Relaxed structures from a DFT study of an adatom of Co on free-standing monolayer 2H-WSe2

They can include metastable forms and reference structures, such as a clean host or a free molecule. Learned potentials proposed many of the starting structures, and made any amorphous part.

A slab (CoSe72W36, charge -1), relaxed in r2SCAN+rVV10:
109
Lattice="19.7951 0 0 -9.8975 17.143 0 0 0 19" pbc="T T F"
Se 0 1.887 7.419
Se 3.295 1.902 7.392
Se 6.592 1.904 7.379
Se 9.898 1.904 7.372
Se 13.204 1.904 7.378
Se 16.501 1.901 7.392
Se -1.646 4.754 7.384
Se 1.647 4.754 7.384
Se 4.946 4.756 7.379
Se 8.247 4.761 7.373
Se 11.549 4.76 7.373
Se 14.85 4.755 7.378
Se -3.297 7.618 7.37
Se 0.001 7.614 7.373
Se 3.299 7.618 7.37
Se 6.599 7.619 7.372
Se 9.898 7.62 7.373
Se 13.198 7.619 7.372
Se -4.948 10.477 7.37
Se -1.649 10.476 7.369
Se 1.65 10.476 7.369
Se 4.949 10.477 7.37
Se 8.252 10.482 7.379
Se 11.544 10.482 7.379
Se -6.603 13.34 7.384
Se -3.303 13.335 7.374
Se 0 13.333 7.369
Se 3.304 13.335 7.373
Se 6.604 13.34 7.384
Se 9.898 13.339 7.393
Se -8.263 16.199 7.419
Se -4.957 16.191 7.384
Se -1.651 16.189 7.37
Se 1.651 16.189 7.37
Se 4.957 16.191 7.384
Se 8.263 16.199 7.419
W 8.248 2.856 9.038
W 11.547 2.856 9.037
W -3.299 5.72 9.039
W 0.001 5.717 9.046
W 3.3 5.721 9.039
W 6.598 5.714 9.037
W 9.898 5.714 9.036
W 13.198 5.714 9.037
W -4.946 8.572 9.035
W -1.649 8.573 9.035
W 1.65 8.573 9.035
W 4.947 8.572 9.035
W 8.248 8.572 9.038
W 11.548 8.571 9.038
W -6.592 11.424 9.04
W -3.296 11.427 9.035
W 0.001 11.428 9.033
W 3.298 11.428 9.035
W 6.594 11.425 9.04
W -4.946 14.284 9.047
W -1.648 14.284 9.035
W 1.648 14.284 9.035
W 4.947 14.284 9.047
W -3.293 17.14 9.04
W 0 17.14 9.035
W 3.293 17.14 9.039
W 0 -0.001 9.087
W 3.308 0.01 9.062
W 16.487 0.01 9.062
W 1.664 2.859 9.061
W 4.947 2.856 9.052
W 14.848 2.856 9.051
W 18.132 2.859 9.062
W 9.898 11.43 9.052
W 8.253 14.273 9.062
W 11.543 14.273 9.062
Se 3.303 1.907 10.732
Se 6.603 1.902 10.706
Se 9.898 1.902 10.7
Se 13.192 1.902 10.706
Se 16.492 1.907 10.732
Se -1.657 4.777 10.711
Se 1.658 4.777 10.711
Se 4.95 4.767 10.706
Se 8.249 4.762 10.701
Se 11.547 4.762 10.701
Se 14.846 4.766 10.706
Se -3.298 7.624 10.702
Se 0.001 7.625 10.703
Se 3.3 7.625 10.701
Se 6.597 7.62 10.7
Se 9.898 7.618 10.701
Se 13.199 7.619 10.7
Se -4.943 10.473 10.702
Se -1.647 10.477 10.699
Se 1.649 10.477 10.699
Se 4.944 10.473 10.702
Se 8.245 10.473 10.706
Se 11.552 10.473 10.706
Se -6.589 13.318 10.712
Se -3.293 13.33 10.703
Se 0 13.331 10.699
Se 3.294 13.33 10.703
Se 6.59 13.318 10.712
Se 9.898 13.329 10.732
Se -4.932 16.19 10.712
Se -1.645 16.187 10.702
Se 1.645 16.187 10.702
Se 4.932 16.189 10.711
Se 0 2.005 10.816
Se -8.161 16.14 10.816
Se 8.16 16.14 10.816
Co 0 0 11.631

A slab (CoSe72W36, charge -1, net moment 4 μB), relaxed in r2SCAN+rVV10:
109
Lattice="19.7951 0 0 -9.8975 17.143 0 0 0 19" pbc="T T F"
Se 3.299 1.903 7.189
Se 6.594 1.907 7.178
Se 9.898 1.904 7.165
Se 13.202 1.907 7.178
Se 16.497 1.903 7.189
Se -1.648 4.748 7.195
Se 1.648 4.748 7.194
Se 4.949 4.757 7.178
Se 8.247 4.761 7.17
Se 11.548 4.761 7.17
Se 14.847 4.757 7.178
Se -3.299 7.617 7.174
Se 0.001 7.609 7.175
Se 3.3 7.618 7.174
Se 6.599 7.619 7.166
Se 9.898 7.621 7.171
Se 13.197 7.619 7.166
Se -4.95 10.478 7.173
Se -1.65 10.475 7.173
Se 1.651 10.475 7.174
Se 4.951 10.478 7.173
Se 8.253 10.479 7.179
Se 11.543 10.479 7.178
Se -6.609 13.343 7.196
Se -3.307 13.338 7.175
Se 0.001 13.335 7.174
Se 3.308 13.338 7.175
Se 6.611 13.343 7.196
Se 9.898 13.335 7.189
Se -4.962 16.196 7.194
Se -1.651 16.191 7.172
Se 1.652 16.191 7.172
Se 4.962 16.196 7.194
Se 0 1.877 7.252
Se -8.273 16.205 7.25
Se 8.274 16.205 7.25
W 6.605 0.002 8.84
W 9.898 0.005 8.832
W 13.191 0.002 8.841
W 4.948 2.857 8.849
W 8.255 2.855 8.833
W 11.541 2.855 8.833
W 14.848 2.858 8.848
W 3.305 5.717 8.841
W 6.6 5.72 8.833
W 9.898 5.714 8.83
W 13.196 5.72 8.833
W 16.49 5.717 8.841
W -1.645 8.568 8.836
W 1.646 8.568 8.836
W 4.955 8.57 8.833
W 8.243 8.568 8.834
W 11.553 8.568 8.833
W 14.841 8.569 8.833
W -3.3 11.433 8.835
W 0 11.428 8.833
W 3.301 11.433 8.836
W 6.599 11.422 8.841
W 9.898 11.429 8.849
W 13.197 11.422 8.841
W -1.655 14.285 8.835
W 1.656 14.285 8.835
W 0 -0.001 8.943
W 3.311 0.03 8.87
W 16.485 0.03 8.87
W 1.684 2.852 8.871
W 18.112 2.852 8.871
W 0.001 5.716 8.852
W -4.945 14.285 8.851
W 4.946 14.286 8.851
W 8.272 14.262 8.871
W 11.525 14.261 8.871
Se 3.324 1.918 10.547
Se 6.609 1.909 10.502
Se 9.898 1.904 10.499
Se 13.187 1.909 10.502
Se 16.471 1.918 10.546
Se -1.661 4.781 10.514
Se 1.662 4.781 10.514
Se 4.958 4.769 10.503
Se 8.251 4.763 10.493
Se 11.545 4.763 10.493
Se 14.837 4.769 10.503
Se -3.302 7.625 10.497
Se 0 7.625 10.506
Se 3.303 7.626 10.498
Se 6.599 7.618 10.499
Se 9.898 7.616 10.493
Se 13.197 7.618 10.499
Se -4.945 10.471 10.498
Se -1.649 10.477 10.495
Se 1.649 10.477 10.495
Se 4.946 10.471 10.498
Se 8.247 10.465 10.503
Se 11.549 10.465 10.503
Se -6.587 13.315 10.512
Se -3.293 13.33 10.505
Se 0.001 13.333 10.494
Se 3.294 13.33 10.505
Se 6.588 13.315 10.513
Se 9.898 13.305 10.547
Se -4.926 16.191 10.513
Se -1.642 16.19 10.498
Se 1.643 16.19 10.498
Se 4.927 16.191 10.513
Se 0 2 10.583
Se -8.166 16.144 10.584
Se 8.167 16.145 10.585
Co 0.002 0 11.835

A slab (CoSe72W36, charge -1), relaxed in HSE06:
109
Lattice="19.7233 0 0 -9.8616 17.0809 0 0 0 19" pbc="T T F"
Se 0 1.875 7.426
Se 3.283 1.896 7.394
Se 6.568 1.898 7.381
Se 9.862 1.898 7.376
Se 13.155 1.898 7.382
Se 16.44 1.895 7.395
Se -1.641 4.736 7.387
Se 1.641 4.736 7.387
Se 4.928 4.739 7.382
Se 8.217 4.744 7.377
Se 11.506 4.744 7.377
Se 14.795 4.739 7.382
Se -3.286 7.591 7.373
Se 0 7.587 7.376
Se 3.286 7.591 7.373
Se 6.575 7.591 7.376
Se 9.862 7.592 7.377
Se 13.149 7.591 7.376
Se -4.931 10.439 7.373
Se -1.643 10.438 7.372
Se 1.644 10.438 7.372
Se 4.931 10.44 7.374
Se 8.222 10.443 7.382
Se 11.502 10.443 7.382
Se -6.58 13.292 7.387
Se -3.291 13.287 7.376
Se 0 13.285 7.372
Se 3.291 13.287 7.377
Se 6.58 13.292 7.387
Se 9.861 13.289 7.395
Se -8.237 16.143 7.425
Se -4.94 16.134 7.386
Se -1.645 16.131 7.373
Se 1.645 16.131 7.374
Se 4.94 16.134 7.388
Se 8.237 16.143 7.427
W 8.218 2.846 9.038
W 11.505 2.846 9.038
W -3.288 5.699 9.039
W 0 5.696 9.045
W 3.288 5.699 9.039
W 6.574 5.694 9.038
W 9.862 5.693 9.037
W 13.149 5.694 9.038
W -4.929 8.541 9.035
W -1.643 8.542 9.034
W 1.643 8.542 9.034
W 4.929 8.541 9.035
W 8.218 8.54 9.038
W 11.506 8.54 9.038
W -6.57 11.384 9.039
W -3.285 11.387 9.034
W 0 11.387 9.033
W 3.285 11.387 9.035
W 6.57 11.384 9.039
W -4.929 14.233 9.045
W -1.642 14.233 9.034
W 1.642 14.233 9.035
W 4.929 14.233 9.046
W -3.282 17.079 9.039
W 0 17.078 9.035
W 3.282 17.078 9.04
W 0.001 0 9.101
W 3.296 0.013 9.059
W 16.427 0.012 9.061
W 1.659 2.849 9.06
W 4.93 2.846 9.051
W 14.794 2.846 9.051
W 18.065 2.849 9.061
W 9.862 11.388 9.051
W 8.224 14.219 9.061
W 11.499 14.22 9.06
Se 3.291 1.9 10.727
Se 6.579 1.896 10.702
Se 9.862 1.896 10.697
Se 13.144 1.896 10.703
Se 16.432 1.9 10.728
Se 4.931 4.75 10.702
Se 8.218 4.745 10.698
Se 11.505 4.745 10.698
Se -1.651 4.758 10.707
Se 1.651 4.758 10.707
Se 14.792 4.75 10.702
Se -3.287 7.597 10.698
Se 0 7.597 10.699
Se 3.287 7.597 10.698
Se 6.573 7.592 10.697
Se 9.862 7.591 10.698
Se 13.151 7.592 10.697
Se -4.926 10.436 10.697
Se -1.642 10.439 10.695
Se 1.642 10.439 10.695
Se 4.926 10.436 10.698
Se 8.214 10.435 10.702
Se 11.51 10.435 10.702
Se -6.566 13.272 10.706
Se -3.282 13.282 10.699
Se 0 13.283 10.695
Se 3.282 13.282 10.699
Se 6.566 13.271 10.707
Se 9.862 13.28 10.728
Se -4.915 16.132 10.706
Se -1.639 16.129 10.698
Se 1.639 16.129 10.698
Se 4.915 16.131 10.707
Se 0.001 2 10.812
Se -8.13 16.081 10.811
Se 8.13 16.081 10.812
Co 0 0.001 11.628

A slab (CoSe72W36, charge -1, net moment 2 μB), relaxed in HSE06:
109
Lattice="19.7233 0 0 -9.8616 17.0809 0 0 0 19" pbc="T T F"
Se 6.568 1.897 7.133
Se 9.855 1.898 7.127
Se 13.14 1.901 7.132
Se 16.413 1.912 7.136
Se -1.644 4.737 7.135
Se 4.924 4.732 7.14
Se 8.212 4.746 7.128
Se 11.5 4.748 7.124
Se 14.785 4.751 7.132
Se -3.286 7.59 7.129
Se 0.002 7.579 7.137
Se 3.286 7.585 7.133
Se 6.573 7.593 7.129
Se 9.858 7.597 7.127
Se 13.146 7.598 7.126
Se -4.928 10.441 7.128
Se -1.641 10.437 7.13
Se 1.648 10.436 7.129
Se 4.936 10.443 7.133
Se 11.504 10.445 7.132
Se 8.226 10.452 7.14
Se -3.29 13.287 7.132
Se 0.003 13.284 7.13
Se 3.299 13.29 7.138
Se -8.199 16.121 7.115
Se -1.644 16.129 7.128
Se 1.646 16.132 7.129
Se 4.937 16.137 7.135
Se -0.019 1.844 7.225
Se 3.276 1.879 7.16
Se 1.639 4.717 7.15
Se -6.585 13.294 7.162
Se 6.596 13.304 7.15
Se 9.873 13.305 7.159
Se -4.944 16.138 7.162
Se 8.257 16.177 7.227
W 6.591 0.005 8.797
W 9.861 -0.002 8.788
W 16.38 0.054 8.814
W 1.66 2.839 8.83
W 4.935 2.835 8.805
W 8.214 2.848 8.79
W 11.494 2.852 8.787
W 14.774 2.858 8.798
W 18.006 2.867 8.814
W -3.286 5.698 8.794
W -0.003 5.683 8.806
W 3.285 5.691 8.799
W 6.572 5.695 8.791
W 9.859 5.696 8.786
W 13.139 5.702 8.787
W -4.93 8.542 8.788
W -1.644 8.539 8.791
W 1.645 8.54 8.792
W 4.932 8.54 8.791
W 8.216 8.542 8.791
W 11.503 8.544 8.79
W -3.283 11.388 8.791
W 0.005 11.385 8.789
W 3.289 11.387 8.792
W 6.576 11.392 8.799
W 9.874 11.39 8.805
W 13.153 11.371 8.797
W -4.92 14.228 8.808
W -1.642 14.231 8.791
W 1.645 14.235 8.791
W 4.939 14.242 8.806
W 8.234 14.224 8.829
W -8.218 14.271 8.832
W -6.607 17.063 8.832
W 3.284 17.078 8.794
W -9.712 16.998 8.882
Se 9.857 1.899 10.449
Se 8.217 4.747 10.449
Se 11.499 4.749 10.448
Se 9.86 7.592 10.449
Se 13.146 7.596 10.449
Se 3.299 1.897 10.495
Se 6.584 1.899 10.462
Se 13.129 1.904 10.453
Se 16.389 1.926 10.49
Se -0.023 1.951 10.507
Se 4.933 4.743 10.456
Se -1.656 4.762 10.475
Se 1.648 4.751 10.471
Se 14.777 4.76 10.453
Se -3.289 7.595 10.452
Se 0 7.593 10.454
Se 3.288 7.594 10.454
Se 6.574 7.592 10.452
Se -4.922 10.433 10.455
Se -1.639 10.437 10.45
Se 1.646 10.438 10.453
Se 4.93 10.437 10.454
Se 8.221 10.438 10.456
Se 11.51 10.43 10.462
Se -6.56 13.265 10.462
Se -3.276 13.279 10.461
Se 0.004 13.283 10.45
Se 3.287 13.285 10.454
Se 6.572 13.279 10.471
Se 9.868 13.276 10.495
Se -4.906 16.131 10.462
Se -1.634 16.128 10.455
Se 1.64 16.132 10.452
Se 4.909 16.134 10.476
Se 8.164 16.128 10.503
Se -8.093 16.06 10.643
Co -9.841 17.07 11.885

A slab (CoSe72W36, charge -2, net moment 1 μB), relaxed in r2SCAN+rVV10:
109
Lattice="19.7951 0 0 -9.8975 17.143 0 0 0 19" pbc="T T F"
Se 0.001 1.886 7.414
Se 3.292 1.901 7.398
Se 6.591 1.905 7.377
Se 9.898 1.906 7.376
Se 13.205 1.905 7.377
Se 16.504 1.901 7.399
Se -1.646 4.753 7.384
Se 1.647 4.753 7.384
Se 4.945 4.756 7.377
Se 8.247 4.762 7.372
Se 11.549 4.762 7.373
Se 14.851 4.756 7.377
Se -3.297 7.617 7.369
Se 0.001 7.615 7.377
Se 3.299 7.618 7.369
Se 6.6 7.619 7.376
Se 9.898 7.621 7.372
Se 13.196 7.619 7.376
Se -4.949 10.479 7.37
Se -1.649 10.477 7.369
Se 1.65 10.477 7.369
Se 4.951 10.479 7.37
Se 8.252 10.484 7.377
Se 11.544 10.483 7.377
Se -6.604 13.341 7.384
Se -3.302 13.336 7.377
Se 0.001 13.334 7.369
Se 3.303 13.337 7.377
Se 6.605 13.341 7.384
Se 9.898 13.343 7.398
Se -8.264 16.201 7.414
Se -4.957 16.193 7.384
Se -1.652 16.191 7.37
Se 1.652 16.191 7.37
Se 4.958 16.193 7.384
Se 8.265 16.201 7.414
W 6.604 0.001 9.038
W 13.191 0.001 9.038
W 4.953 2.859 9.049
W 8.242 2.859 9.035
W 11.554 2.858 9.036
W 14.843 2.859 9.05
W -3.301 5.72 9.038
W 0.001 5.712 9.045
W 3.302 5.72 9.038
W 6.598 5.709 9.035
W 9.898 5.715 9.034
W 13.199 5.709 9.035
W -4.941 8.575 9.032
W -1.653 8.575 9.033
W 1.654 8.575 9.033
W 4.943 8.575 9.032
W 8.253 8.576 9.035
W 11.543 8.576 9.035
W -6.595 11.425 9.037
W -3.297 11.425 9.033
W 0 11.43 9.031
W 3.299 11.425 9.033
W 6.596 11.425 9.037
W 9.899 11.426 9.049
W -4.951 14.288 9.044
W -1.644 14.288 9.033
W 1.645 14.288 9.033
W 4.952 14.287 9.045
W 0.001 17.136 9.033
W 0 0 9.083
W 3.303 0.002 9.061
W 16.493 0.002 9.061
W -1.652 2.86 9.061
W 1.653 2.86 9.061
W -8.247 14.282 9.061
W 8.247 14.282 9.061
Se 3.301 1.906 10.724
Se 6.603 1.903 10.704
Se 9.898 1.905 10.692
Se 13.193 1.903 10.704
Se 16.495 1.906 10.724
Se -1.658 4.778 10.708
Se 1.659 4.778 10.708
Se 4.95 4.767 10.703
Se 8.249 4.763 10.697
Se 11.547 4.763 10.697
Se 14.847 4.767 10.704
Se -3.298 7.624 10.698
Se 0.001 7.626 10.696
Se 3.3 7.624 10.698
Se 6.599 7.62 10.692
Se 9.898 7.619 10.697
Se 13.198 7.62 10.692
Se -4.944 10.474 10.698
Se -1.648 10.478 10.695
Se 1.649 10.478 10.695
Se 4.946 10.475 10.698
Se 8.245 10.474 10.703
Se 11.552 10.474 10.703
Se -6.589 13.319 10.708
Se -3.293 13.331 10.696
Se 0.001 13.332 10.696
Se 3.294 13.331 10.696
Se 6.59 13.318 10.708
Se 9.898 13.332 10.724
Se -4.931 16.191 10.708
Se -1.645 16.189 10.698
Se 1.646 16.189 10.698
Se 4.931 16.191 10.708
Se 0 2.005 10.817
Se -8.162 16.141 10.816
Se 8.162 16.141 10.817
Co 0 0.001 11.631

A slab (CoSe72W36, charge -2, net moment 1 μB), relaxed in HSE06:
109
Lattice="19.7233 0 0 -9.8616 17.0809 0 0 0 19" pbc="T T F"
Se 3.279 1.879 7.141
Se 6.568 1.896 7.119
Se 9.857 1.895 7.111
Se 13.142 1.898 7.12
Se 16.417 1.909 7.124
Se -1.642 4.736 7.116
Se 1.638 4.717 7.137
Se 4.925 4.731 7.12
Se 8.215 4.744 7.113
Se 11.502 4.746 7.106
Se 14.789 4.751 7.12
Se -3.286 7.589 7.116
Se 0.003 7.578 7.123
Se 3.286 7.583 7.12
Se 6.574 7.591 7.117
Se 9.86 7.594 7.113
Se 13.149 7.597 7.111
Se -4.925 10.439 7.108
Se -1.639 10.437 7.115
Se 1.649 10.435 7.111
Se 4.938 10.443 7.12
Se 8.227 10.45 7.12
Se 11.504 10.445 7.119
Se -6.589 13.293 7.15
Se -3.29 13.287 7.118
Se 0.003 13.282 7.115
Se 3.3 13.289 7.123
Se 6.596 13.304 7.137
Se 9.874 13.301 7.141
Se -8.199 16.121 7.087
Se -4.945 16.141 7.15
Se -1.641 16.127 7.107
Se 1.646 16.132 7.116
Se 4.939 16.134 7.115
Se -0.016 1.843 7.209
Se 8.258 16.173 7.21
W 6.601 0.001 8.779
W 16.379 0.045 8.797
W 1.665 2.835 8.811
W 4.933 2.841 8.787
W 8.218 2.845 8.772
W 11.492 2.855 8.77
W 14.778 2.855 8.78
W 18.012 2.873 8.797
W -3.276 5.694 8.777
W -0.009 5.681 8.789
W 3.291 5.685 8.782
W 6.569 5.689 8.774
W 9.865 5.692 8.769
W 13.135 5.701 8.77
W -4.93 8.547 8.771
W -1.642 8.539 8.774
W 1.643 8.544 8.775
W 4.932 8.539 8.774
W 8.219 8.547 8.774
W 11.506 8.541 8.772
W -6.561 11.364 8.779
W -3.287 11.384 8.774
W 0.01 11.381 8.772
W 3.284 11.386 8.775
W 6.584 11.388 8.782
W 9.868 11.388 8.787
W -4.921 14.228 8.789
W -1.641 14.236 8.774
W 1.646 14.233 8.774
W 4.938 14.248 8.788
W 8.239 14.22 8.811
W -8.226 14.282 8.812
W -6.621 17.064 8.812
W -0.006 17.077 8.771
W 3.293 17.07 8.777
W -9.707 16.992 8.862
Se 6.583 1.898 10.439
Se 9.859 1.896 10.429
Se 13.13 1.901 10.43
Se 1.647 4.748 10.45
Se 4.934 4.742 10.441
Se 8.22 4.745 10.428
Se 11.501 4.747 10.432
Se 14.78 4.759 10.43
Se -3.289 7.595 10.431
Se 0.001 7.591 10.434
Se 3.288 7.591 10.432
Se 6.576 7.591 10.43
Se 9.862 7.59 10.428
Se 13.149 7.595 10.429
Se -4.92 10.432 10.44
Se -1.638 10.437 10.43
Se 1.646 10.437 10.437
Se 4.932 10.437 10.432
Se 8.223 10.436 10.441
Se 11.51 10.431 10.439
Se -6.565 13.266 10.437
Se -3.277 13.279 10.439
Se 0.003 13.281 10.43
Se 3.288 13.284 10.434
Se 6.573 13.28 10.45
Se -4.909 16.134 10.437
Se -1.633 16.126 10.44
Se 1.64 16.131 10.43
Se -0.021 1.939 10.479
Se 3.302 1.897 10.475
Se 16.394 1.922 10.467
Se -1.653 4.76 10.461
Se 9.871 13.273 10.475
Se 4.912 16.132 10.461
Se 8.172 16.13 10.478
Se -8.101 16.065 10.625
Co -9.851 17.074 11.913

A slab (CoSe72W36, charge +1, net moment 2 μB), relaxed in HSE06:
109
Lattice="19.7233 0 0 -9.8616 17.0809 0 0 0 19" pbc="T T F"
Se 0 1.882 7.236
Se 3.288 1.898 7.186
Se 6.572 1.9 7.168
Se 9.862 1.9 7.159
Se 13.151 1.9 7.169
Se 16.436 1.898 7.186
Se -1.645 4.736 7.182
Se 1.645 4.736 7.182
Se 4.932 4.742 7.168
Se 8.219 4.745 7.158
Se 11.505 4.745 7.158
Se 14.792 4.742 7.168
Se -3.288 7.59 7.161
Se 0 7.584 7.167
Se 3.288 7.59 7.161
Se 6.576 7.591 7.159
Se 9.862 7.591 7.158
Se 13.148 7.591 7.159
Se -4.932 10.439 7.161
Se -1.644 10.438 7.159
Se 1.645 10.438 7.159
Se 4.933 10.439 7.161
Se 8.221 10.439 7.168
Se 11.502 10.439 7.168
Se -6.583 13.288 7.182
Se -3.294 13.289 7.167
Se 0 13.287 7.159
Se 3.294 13.289 7.167
Se 6.583 13.288 7.182
Se 9.862 13.285 7.186
Se -8.231 16.14 7.236
Se -4.937 16.138 7.182
Se -1.644 16.133 7.161
Se 1.645 16.133 7.161
Se 4.938 16.138 7.182
Se 8.232 16.14 7.236
W 6.583 0.003 8.831
W 9.862 0.002 8.822
W 13.141 0.003 8.831
W 4.936 2.85 8.841
W 8.221 2.85 8.824
W 11.503 2.85 8.824
W 14.788 2.85 8.841
W 0 5.692 8.84
W 3.293 5.7 8.831
W 6.578 5.695 8.824
W 9.862 5.694 8.821
W 13.145 5.695 8.824
W 16.43 5.699 8.831
W -4.932 8.54 8.822
W -1.645 8.541 8.823
W 1.645 8.541 8.823
W 4.932 8.54 8.822
W 8.219 8.537 8.824
W 11.504 8.537 8.824
W -3.288 11.386 8.823
W 0 11.387 8.82
W 3.288 11.386 8.823
W 6.573 11.379 8.831
W 9.862 11.382 8.841
W 13.151 11.379 8.831
W -4.932 14.235 8.84
W -1.643 14.235 8.823
W 1.643 14.235 8.823
W 4.932 14.235 8.84
W 0 0 8.908
W 3.306 0.02 8.863
W 16.418 0.019 8.863
W 1.67 2.853 8.863
W 18.054 2.853 8.863
W 8.226 14.209 8.863
W 11.498 14.209 8.863
Se 3.313 1.913 10.525
Se 6.589 1.901 10.494
Se 9.862 1.899 10.485
Se 13.134 1.901 10.494
Se 16.411 1.913 10.525
Se 0 1.994 10.541
Se 8.222 4.747 10.486
Se 11.502 4.747 10.486
Se -1.658 4.773 10.505
Se 1.658 4.772 10.505
Se 4.941 4.756 10.494
Se 14.783 4.756 10.494
Se -3.29 7.6 10.488
Se 0 7.601 10.489
Se 3.291 7.6 10.488
Se 6.575 7.591 10.485
Se 9.862 7.587 10.486
Se 13.148 7.591 10.485
Se -4.925 10.431 10.488
Se -1.642 10.439 10.484
Se 1.642 10.439 10.484
Se 4.925 10.431 10.488
Se 8.214 10.424 10.494
Se 11.51 10.424 10.494
Se -6.558 13.259 10.505
Se -3.279 13.281 10.489
Se 0 13.284 10.484
Se 3.28 13.281 10.49
Se 6.558 13.259 10.505
Se 9.862 13.256 10.525
Se -8.134 16.084 10.542
Se -4.899 16.131 10.505
Se -1.634 16.131 10.488
Se 1.635 16.131 10.488
Se 4.9 16.131 10.505
Se 8.135 16.084 10.542
Co 0.001 0 11.842

A slab (CoSe72W36, net moment 3 μB), relaxed in HSE06:
109
Lattice="19.7233 0 0 -9.8616 17.0809 0 0 0 19" pbc="T T F"
Se 0 1.879 7.112
Se 3.288 1.898 7.082
Se 6.573 1.899 7.073
Se 9.862 1.897 7.068
Se 13.151 1.899 7.073
Se 16.436 1.897 7.083
Se -1.643 4.733 7.085
Se 1.644 4.733 7.085
Se 4.931 4.742 7.073
Se 8.218 4.744 7.067
Se 11.506 4.744 7.067
Se 14.793 4.742 7.074
Se -3.286 7.589 7.071
Se 0 7.584 7.075
Se 3.287 7.589 7.071
Se 6.575 7.591 7.068
Se 9.862 7.591 7.068
Se 13.149 7.591 7.069
Se -4.932 10.439 7.071
Se -1.644 10.437 7.071
Se 1.645 10.437 7.071
Se 4.933 10.439 7.071
Se 8.22 10.439 7.074
Se 11.504 10.439 7.074
Se -6.584 13.29 7.085
Se -3.293 13.288 7.075
Se 0 13.285 7.07
Se 3.294 13.288 7.074
Se 6.585 13.29 7.085
Se 9.862 13.285 7.083
Se -8.234 16.141 7.112
Se -4.94 16.137 7.084
Se -1.645 16.132 7.07
Se 1.646 16.132 7.07
Se 4.941 16.137 7.084
Se 8.234 16.14 7.112
W 6.579 0.002 8.735
W 9.862 0 8.73
W 13.145 0.002 8.735
W 4.935 2.849 8.739
W 8.22 2.848 8.73
W 11.504 2.848 8.73
W 14.789 2.849 8.74
W 0 5.69 8.743
W 3.292 5.695 8.736
W 6.577 5.694 8.731
W 9.862 5.693 8.729
W 13.147 5.694 8.731
W 16.433 5.695 8.736
W -4.931 8.54 8.731
W -1.643 8.539 8.733
W 1.644 8.539 8.733
W 4.932 8.54 8.731
W 8.219 8.538 8.731
W 11.505 8.538 8.731
W -3.287 11.387 8.733
W 0 11.387 8.731
W 3.288 11.387 8.733
W 6.575 11.382 8.736
W 9.862 11.382 8.74
W 13.149 11.382 8.736
W -4.933 14.235 8.743
W -1.644 14.234 8.732
W 1.644 14.234 8.732
W 4.934 14.235 8.743
W 0 -0.001 8.791
W 3.292 0.017 8.753
W 16.432 0.017 8.754
W 1.661 2.841 8.754
W 18.063 2.841 8.754
W 8.232 14.222 8.754
W 11.492 14.222 8.754
Se 3.306 1.908 10.423
Se 6.583 1.9 10.397
Se 9.862 1.898 10.392
Se 13.141 1.9 10.397
Se 16.418 1.908 10.423
Se 4.938 4.749 10.397
Se 8.221 4.745 10.392
Se 11.503 4.745 10.392
Se 14.786 4.749 10.397
Se -1.651 4.754 10.404
Se 1.652 4.754 10.404
Se -3.288 7.594 10.395
Se 0.001 7.594 10.397
Se 3.289 7.594 10.395
Se 6.576 7.591 10.393
Se 9.862 7.588 10.392
Se 13.149 7.59 10.393
Se -4.928 10.435 10.395
Se -1.643 10.438 10.393
Se 1.644 10.438 10.393
Se 4.929 10.435 10.395
Se 8.217 10.429 10.397
Se 11.507 10.429 10.398
Se -6.569 13.272 10.404
Se -3.284 13.283 10.397
Se 0 13.284 10.393
Se 3.285 13.283 10.397
Se 6.57 13.272 10.403
Se 9.862 13.264 10.423
Se -4.917 16.133 10.403
Se -1.64 16.131 10.394
Se 1.64 16.131 10.394
Se 4.918 16.133 10.403
Se 0.001 1.947 10.45
Se -8.173 16.107 10.45
Se 8.175 16.107 10.45
Co -9.861 17.079 11.933
